Relaxed point defects in InAl3Sb4 (Pmn21)

Each is one defect in a periodic cell, named by the atoms that it adds and removes. Nearby atoms may have rearranged, and its site needn't be the most stable one. Unless it was free, the lattice is the bulk crystal's, which may come from another functional.

One interstitial H atom (Al18HIn6Sb24, charge +1), loosely relaxed in r2SCAN:
49
Lattice="0 7.6485 -7.2803 8.8323 0 -7.2803 -8.8323 -7.6485 -7.2803" pbc="T T T"
Sb 0.023 -1.241 -18.996
Al 0.006 1.344 -18.325
Sb -2.325 -2.599 -15.58
Sb 0.044 1.732 -15.647
Sb 0.021 -6.236 -15.541
Sb 6.582 5.087 -15.537
Sb -4.383 1.242 -15.396
Sb 4.452 1.279 -15.374
H 0.207 0.053 -15.122
Al -2.21 -5.092 -14.604
Al -4.4 -1.292 -14.552
Al -2.265 2.604 -14.538
Al 2.329 2.664 -14.542
In 0.041 -1.799 -14.379
Sb -2.138 -5.039 -11.928
Sb 2.162 -5.036 -11.928
Sb -4.399 -1.383 -11.885
Sb 4.445 -1.375 -11.879
Sb -2.119 2.599 -11.881
Sb 2.143 2.601 -11.886
Sb 6.733 2.591 -11.913
Sb 4.435 6.255 -11.896
Sb 0.019 -1.266 -11.644
Al -6.619 -2.566 -10.967
Al 6.649 5.091 -10.976
In -4.417 -6.383 -10.947
Al -2.216 -2.566 -10.914
Al 2.249 -2.561 -10.922
In -4.413 1.271 -10.919
Al 0.006 1.332 -10.945
In 4.437 1.286 -10.922
Al 2.219 5.096 -10.93
Sb -6.419 -2.617 -8.289
Sb 2.351 -2.528 -8.252
Sb 0.023 1.403 -8.269
Sb 2.327 5.069 -8.252
Sb -2.259 -2.561 -8.242
Sb 4.43 1.27 -8.098
Al -6.569 -5.104 -7.319
Al -4.368 -1.262 -7.259
Al 4.478 -1.271 -7.285
In 0.043 -1.241 -7.266
Al -2.175 2.587 -7.31
Al 2.233 2.577 -7.303
In 0.043 6.404 -7.279
Sb 2.127 2.59 -4.629
Sb 0.026 -1.251 -4.443
Al -2.18 -2.543 -3.65
Al 0.005 1.307 -3.656

One interstitial H atom (Al18HIn6Sb24, charge -1), loosely relaxed in r2SCAN:
49
Lattice="0 7.6485 -7.2803 8.8323 0 -7.2803 -8.8323 -7.6485 -7.2803" pbc="T T T"
Sb -0.014 -1.292 -18.986
Al -0.034 1.256 -18.107
Sb -2.26 -2.649 -15.514
Sb 2.29 -2.515 -15.549
Sb -4.41 1.041 -15.519
Sb 6.581 5.084 -15.5
Sb 0.24 -6.144 -15.43
Sb -0.198 1.525 -15.442
Sb 4.413 1.316 -15.287
Al -2.1 -5.172 -14.614
Al -4.417 -1.431 -14.567
In -0.023 -1.177 -14.58
Al 2.13 2.535 -14.575
Al -2.721 2.729 -14.392
Sb -2.104 -5.11 -11.923
Sb 4.416 -1.454 -11.897
Sb -4.424 -1.413 -11.886
Sb 2.114 2.539 -11.882
Sb 6.739 2.538 -11.851
Sb 4.403 6.174 -11.905
Sb 2.12 -5.129 -11.8
Sb -2.117 2.53 -11.81
Sb 0.004 -1.32 -11.735
In -4.417 -6.436 -11.035
Al -2.222 -2.612 -10.954
Al -6.636 -2.601 -10.94
Al 2.2 -2.617 -10.909
Al 0.007 1.227 -10.908
In 4.416 1.209 -10.917
Al 2.182 5.028 -10.91
Al 6.619 5.043 -10.911
In -4.418 1.24 -10.822
Sb -2.319 -2.552 -8.278
Sb 2.288 -2.605 -8.23
Sb -0.01 1.343 -8.229
Sb 2.252 4.998 -8.228
Sb 4.451 1.234 -8.077
Al 4.423 -1.333 -7.293
Al -4.416 -1.25 -7.303
Al 2.212 2.508 -7.288
Al -2.181 2.583 -7.252
In 0.026 6.488 -7.269
In -0.009 -1.307 -7.238
Al -5.99 -4.841 -7.066
H -4.397 -4.267 -6.504
Sb 2.098 2.545 -4.617
Sb -0.01 -1.29 -4.403
Al -2.216 -2.608 -3.615
Al 0.006 1.262 -3.522

One interstitial H atom (Al18HIn6Sb24, atomic moments summing to 0.4 μB), loosely relaxed in r2SCAN:
49
Lattice="0 7.6485 -7.2803 8.8323 0 -7.2803 -8.8323 -7.6485 -7.2803" pbc="T T T"
Sb 0.025 -1.252 -18.974
Al 0.017 1.351 -18.313
Sb 0.042 1.965 -15.74
Sb -2.32 -2.637 -15.568
Sb 0.04 -6.259 -15.537
Sb 6.587 5.083 -15.54
Sb -4.352 1.234 -15.389
Sb 4.448 1.297 -15.372
H 0.019 0.139 -15.067
Al -2.194 -5.103 -14.61
Al -4.379 -1.311 -14.56
Al -2.242 2.648 -14.561
Al 2.315 2.666 -14.552
In 0.025 -1.617 -14.433
Sb -2.128 -5.058 -11.941
Sb 2.171 -5.053 -11.947
Sb -4.384 -1.404 -11.887
Sb 4.433 -1.395 -11.878
Sb -2.103 2.578 -11.891
Sb 2.141 2.576 -11.891
Sb 6.736 2.579 -11.908
Sb 4.44 6.24 -11.899
Sb 0.02 -1.31 -11.637
Al 6.643 5.074 -10.95
In -4.399 -6.397 -10.938
Al -6.603 -2.572 -10.943
Al -2.199 -2.592 -10.899
Al 2.233 -2.591 -10.906
In -4.409 1.258 -10.924
Al 0.011 1.281 -10.943
In 4.438 1.268 -10.919
Al 2.222 5.075 -10.934
Sb -6.443 -2.623 -8.275
Sb 0.034 1.398 -8.263
Sb 2.332 5.066 -8.252
Sb -2.307 -2.521 -8.23
Sb 2.37 -2.524 -8.238
Sb 4.445 1.27 -8.095
Al -6.547 -5.106 -7.334
In 0.037 -1.264 -7.284
Al 4.488 -1.264 -7.288
Al -4.414 -1.247 -7.262
Al -2.168 2.581 -7.309
Al 2.246 2.573 -7.297
In 0.047 6.383 -7.256
Sb 2.142 2.581 -4.619
Sb 0.027 -1.269 -4.453
Al -2.182 -2.563 -3.657
Al 0.014 1.289 -3.654
